Relaxed structures: R-3m KLuS2(0001) on Pnnm Bi2O2S(021)

4 cells of KLuS2(0001) on 1 of Bi2O2S(021), with [11-20] along [100]; the film is strained by +4.2% and −1.5% in the plane and −0.8% along its normal. The learned potential PET-MAD placed the film on the substrate, for up to three pairs of terminations. DFT then relaxed up to 6 Å on each side of the interface, with the rest of the substrate held and the rest of the film rigid, and the same atoms of each slab alone.

The interface (28 Bi, 12 K, 12 Lu, 28 O and 38 S atoms), relaxed in r2SCAN+rVV10:
118
Lattice="3.8705 0 0 0 14.1764 0 0 0 57.6" pbc="T T F"
Bi 0.029 5.684 6.652
O 2.134 4.414 7.062
S 2.166 7.659 7.291
O 1.696 11.389 7.366
Bi 3.377 10.323 8.071
Bi 1.692 13.442 8.264
O 0.183 5.292 8.763
O 3.646 12.47 8.882
S 0.045 1.785 8.965
Bi 2.152 3.995 9.163
Bi 0.267 7.282 9.859
S 2.084 9.873 10.437
O 2.166 6.297 10.532
O 1.724 13.399 10.457
Bi 3.584 12.418 11.226
Bi 1.506 1.493 11.433
O 3.647 0.263 12.118
S 0 3.799 12.123
O 0.223 7.334 12.129
Bi 2.25 6.272 12.812
Bi 0.315 9.451 13.047
O 1.712 1.284 13.741
O 2.159 8.389 13.73
S 1.935 11.925 13.736
Bi 3.556 0.222 14.425
Bi 1.621 3.4 14.66
O 3.647 2.339 15.343
S 0 5.874 15.349
O 0.223 9.41 15.354
Bi 2.25 8.348 16.037
Bi 0.315 11.526 16.273
O 1.712 3.359 16.967
O 2.159 10.465 16.956
S 1.935 14 16.961
Bi 3.556 2.298 17.65
Bi 1.621 5.476 17.886
O 3.647 4.414 18.569
S 0 7.95 18.574
O 0.223 11.485 18.58
Bi 2.25 10.424 19.263
Bi 0.315 13.602 19.498
S 1.935 1.899 20.187
O 1.712 5.435 20.192
O 2.159 12.54 20.181
Bi 3.556 4.373 20.876
Bi 1.621 7.552 21.111
O 3.647 6.49 21.794
S 0 10.025 21.8
O 0.223 13.561 21.805
Bi 2.25 12.499 22.488
Bi 0.315 1.501 22.724
S 1.847 4.126 23.349
O 2.161 0.458 23.365
O 1.746 7.436 23.406
Bi 3.552 6.22 24.055
Bi 1.723 9.463 24.241
O 0.24 1.606 25.004
S 0.117 12.054 24.971
O 3.72 8.523 25.055
Bi 2.18 0.64 25.752
Bi 0.222 3.738 26.508
O 1.79 9.497 26.568
S 1.946 6.021 26.813
O 2.105 2.542 26.908
Bi 3.714 8.565 27.243
Bi 1.524 11.679 27.167
S 0.326 0.137 28.037
O 3.745 10.663 28.029
O 0.154 3.342 28.629
Bi 1.934 2.114 29.207
K 3.609 5.676 29.701
K 3.406 12.29 30.087
S 1.632 4.141 31.66
S 3.517 0.693 31.767
S 3.509 7.796 31.843
S 1.525 11.28 32.007
Lu 3.539 3.004 33.178
Lu 1.582 6.601 33.218
Lu 3.476 10.048 33.311
Lu 1.564 13.668 33.296
S 1.593 1.852 34.646
S 3.522 5.325 34.605
S 1.552 8.856 34.744
S 3.494 12.498 34.725
K 3.501 0.593 36.852
K 1.566 4.137 36.852
K 3.501 7.681 36.852
K 1.566 11.225 36.852
S 3.5 2.964 39.02
S 1.565 6.508 39.02
S 3.5 10.052 39.02
S 1.565 13.596 39.02
Lu 1.566 1.774 40.452
Lu 3.502 5.318 40.452
Lu 1.566 8.862 40.452
Lu 3.502 12.406 40.452
S 3.502 0.583 41.884
S 1.567 4.128 41.884
S 3.502 7.672 41.884
S 1.567 11.216 41.884
K 3.501 2.955 44.049
K 1.566 6.499 44.049
K 3.501 10.043 44.049
K 1.566 13.588 44.049
S 1.565 1.718 46.167
S 3.501 5.291 46.168
S 1.565 8.806 46.167
S 3.501 12.379 46.168
Lu 3.501 0.559 47.644
Lu 1.565 4.053 47.584
Lu 3.501 7.647 47.644
Lu 1.565 11.142 47.584
S 3.502 2.888 49.039
S 3.502 9.976 49.039
S 1.566 6.416 49.067
S 1.566 13.504 49.067
K 3.505 5.166 50.91
K 3.505 12.254 50.91

The strained slab of R-3m KLuS2(0001) alone (12 K, 12 Lu and 24 S atoms), relaxed in r2SCAN+rVV10:
48
Lattice="3.8705 0 0 0 14.1764 0 0 0 34.56" pbc="T T F"
K 3.456 5.479 6.836
K 3.456 12.567 6.835
S 3.455 0.674 8.678
S 1.52 4.229 8.654
S 3.456 7.763 8.679
S 1.52 11.317 8.654
Lu 3.455 2.992 10.064
Lu 1.52 6.596 10.126
Lu 3.456 10.08 10.064
Lu 1.52 13.684 10.126
S 1.52 1.843 11.524
S 3.456 5.354 11.523
S 1.52 8.931 11.524
S 3.455 12.442 11.523
K 3.455 0.6 13.684
K 1.52 4.144 13.684
K 3.455 7.688 13.684
K 1.52 11.232 13.684
S 3.455 2.97 15.852
S 1.519 6.515 15.852
S 3.455 10.059 15.852
S 1.519 13.603 15.852
Lu 1.52 1.781 17.284
Lu 3.456 5.325 17.284
Lu 1.52 8.869 17.284
Lu 3.456 12.413 17.284
S 3.456 0.59 18.716
S 1.521 4.134 18.716
S 3.456 7.678 18.716
S 1.521 11.223 18.716
K 3.455 2.962 20.881
K 1.52 6.506 20.881
K 3.455 10.05 20.881
K 1.52 13.595 20.881
S 1.52 1.725 22.999
S 3.455 5.298 23
S 1.52 8.813 22.999
S 3.455 12.386 23
Lu 1.52 4.06 24.416
Lu 1.52 11.149 24.416
Lu 3.455 0.566 24.476
Lu 3.455 7.654 24.476
S 3.457 2.895 25.871
S 1.52 6.423 25.899
S 3.457 9.983 25.871
S 1.52 13.511 25.899
K 3.459 5.173 27.741
K 3.459 12.261 27.741
